Relaxed structures: F-43m NiMnSb(100) on Fm-3m VN(100)

1 cell of NiMnSb(100) on 2 of VN(100), with [01-1] along [001]; the film is strained by −1.2% and −1.2% in the plane and +1.3% along its normal. The learned potential PET-MAD placed the film on the substrate, for up to three pairs of terminations. DFT then relaxed up to 6 Å on each side of the interface, with the rest of the substrate held and the rest of the film rigid, and the same atoms of each slab alone.

The interface (4 Mn, 12 N, 4 Ni, 4 Sb and 12 V atoms), relaxed in r2SCAN+rVV10:
36
Lattice="2.8987 2.8987 0 -2.8987 2.8987 0 0 0 35.84" pbc="T T F"
N -2.894 2.902 6.707
N 0.005 2.902 6.707
V -1.449 1.45 6.956
V 1.45 1.45 6.956
V 0.002 2.895 8.757
V 0.002 5.794 8.757
N -1.445 1.447 8.868
N -1.445 4.346 8.868
N 0 0 10.903
V -1.449 1.449 10.903
V 1.449 1.449 10.903
N 0 2.899 10.903
N -1.449 1.449 12.989
V -2.897 2.898 12.986
V 0.001 2.897 13.027
N -1.449 4.347 12.994
V -1.45 1.45 15.114
N -2.897 2.898 15.109
V -1.445 4.349 15.069
N 0.002 2.897 15.178
N -1.446 1.451 17.132
V -2.895 2.898 17.119
N -1.444 4.351 17.149
V 0.006 2.903 17.381
Ni -1.447 4.348 18.972
Mn -2.897 2.898 20.401
Sb 0.001 2.897 20.374
Ni 1.45 4.346 21.864
Mn 0 2.897 23.323
Sb 0 5.796 23.359
Ni -1.449 4.346 24.814
Sb 0 2.897 26.299
Mn 0 5.796 26.299
Ni 1.449 4.346 27.785
Mn 0 2.897 29.271
Sb 0 5.796 29.271

The strained slab of F-43m NiMnSb(100) alone (4 Mn, 4 Ni and 4 Sb atoms), relaxed in r2SCAN+rVV10:
12
Lattice="2.8987 2.8987 0 -2.8987 2.8987 0 0 0 24" pbc="T T F"
Ni -1.411 4.324 6.926
Sb 0.038 2.875 8.246
Mn -2.861 2.875 8.323
Ni -1.411 1.426 9.768
Mn 0.038 2.875 11.231
Sb -2.861 2.875 11.278
Ni -1.412 4.324 12.743
Mn -2.861 2.874 14.228
Sb 0.038 2.874 14.228
Ni -1.412 1.425 15.714
Sb -2.861 2.874 17.2
Mn 0.038 2.874 17.2

The interface (4 Mn, 12 N, 4 Ni, 4 Sb and 12 V atoms), relaxed in r2SCAN+rVV10:
36
Lattice="2.8987 2.8987 0 -2.8987 2.8987 0 0 0 38.4" pbc="T T F"
N -2.894 2.902 7.623
N 0.005 2.902 7.623
V -1.449 1.45 7.872
V 1.45 1.45 7.872
V 0.002 2.895 9.673
V 0.002 5.794 9.673
N -1.445 1.447 9.784
N -1.445 4.346 9.784
N 0 0 11.819
V -1.449 1.449 11.819
V 1.449 1.449 11.819
N 0 2.899 11.819
N -1.453 1.455 13.84
V 0.002 2.9 13.935
V 2.889 2.904 13.893
N -1.449 4.345 13.902
V -1.429 1.44 15.873
N 0.014 2.891 15.932
N -2.887 2.888 16.011
V -1.438 4.34 15.981
V -0.009 2.894 17.832
N -1.445 1.446 17.872
V -2.893 2.894 18.147
N 1.449 1.448 18.206
Mn 1.379 1.518 20.295
Sb 1.374 4.418 20.692
Ni -0.08 2.973 22.047
Sb 1.37 1.522 23.51
Mn 1.37 4.422 23.56
Ni 2.819 2.972 25.015
Mn 1.369 1.523 26.488
Sb 1.369 4.422 26.488
Ni -0.081 2.972 27.974
Sb 1.369 1.523 29.46
Mn 1.369 4.422 29.46
Ni 2.818 2.972 30.945

The strained slab of F-43m NiMnSb(100) alone (4 Mn, 4 Ni and 4 Sb atoms), relaxed in r2SCAN+rVV10:
12
Lattice="2.8987 2.8987 0 -2.8987 2.8987 0 0 0 24" pbc="T T F"
Sb 1.319 4.397 6.746
Mn 1.319 1.499 6.877
Ni -0.131 2.948 8.306
Mn 1.319 4.397 9.725
Sb 1.319 1.498 9.808
Ni 2.768 2.948 11.263
Mn 1.318 1.498 12.743
Sb 1.318 4.397 12.743
Ni -0.131 2.948 14.228
Sb 1.318 1.498 15.714
Mn 1.318 4.397 15.714
Ni 2.768 2.948 17.2
